Relaxed surfaces of AgInZn2S4 (I-42m)

Miller indices refer to the conventional cell with roughly a = 5.7 Å, c = 10.9 Å. A slab's termination, or an adsorbate's site, needn't be the most stable one. Unless it was free, the lattice is the bulk crystal's, which may come from another functional.

A (102) slab (6 Ag, 6 In, 24 S and 12 Zn atoms), relaxed in r2SCAN:
48
Lattice="5.5857 0 0 0 15.8507 0 0 0 24.5214" pbc="T T F"
S 1.681 7.867 6.834
S 1.191 4.199 7.147
S 1.454 15.677 7.211
S 1.349 11.938 7.392
Ag 2.345 2.113 7.658
Zn 2.482 5.9 7.736
In 2.492 9.849 7.858
Zn 2.509 13.852 7.954
Ag 0.268 7.954 8.924
Zn 0.087 3.992 9.122
In 0.077 0.126 9.204
S 4.258 5.953 9.202
Zn 0.027 11.918 9.334
S 4.321 13.838 9.301
S 4.233 2.127 9.354
S 4.29 9.973 9.487
S 1.468 3.968 11.107
S 1.456 11.813 11.216
S 1.383 0.192 11.334
Zn 2.841 2.044 11.26
In 2.877 5.982 11.258
S 1.477 8.054 11.251
Zn 2.872 9.939 11.411
Ag 2.807 13.982 11.353
Zn 0.08 8.036 13.11
S 4.176 1.932 13.187
Ag 0.014 3.993 13.168
Zn 0.048 0.08 13.262
S 4.249 6.162 13.306
S 4.27 9.921 13.27
In 0.084 11.993 13.264
S 4.261 14.007 13.415
S 1.497 8.002 15.034
S 1.528 4.137 15.221
Zn 2.82 6.057 15.187
S 1.44 15.848 15.167
In 2.87 1.998 15.317
S 1.465 12.022 15.32
Zn 2.88 13.983 15.399
Ag 3.061 10.021 15.598
Zn 5.301 4.123 16.568
In 5.285 8.126 16.663
Zn 5.275 12.075 16.785
Ag 5.138 0.011 16.863
S 4.142 6.037 17.129
S 4.247 2.298 17.31
S 3.984 13.776 17.374
S 4.474 10.108 17.688

A (001) slab (3 Ag, 3 In, 12 S and 6 Zn atoms), relaxed in r2SCAN:
24
Lattice="5.5857 0 0 0 5.5857 0 0 0 31.2673" pbc="T T F"
Zn 0 2.793 8.322
S 4.157 1.213 8.419
S 1.429 4.372 8.419
Ag 2.793 2.793 9.9
In 0 0 10.05
S 1.389 1.399 11.542
S 4.197 4.187 11.542
Zn 2.793 0 12.816
Zn 0 2.793 12.83
S 4.164 1.417 14.102
S 1.421 4.168 14.102
Ag 0 0 15.634
In 2.793 2.793 15.634
S 1.421 1.417 17.165
S 4.164 4.168 17.165
Zn 0 2.793 18.438
Zn 2.793 0 18.451
S 4.197 1.399 19.725
S 1.389 4.187 19.725
In 0 0 21.218
Ag 2.793 2.793 21.367
S 1.429 1.213 22.848
S 4.157 4.372 22.848
Zn 0 2.793 22.945
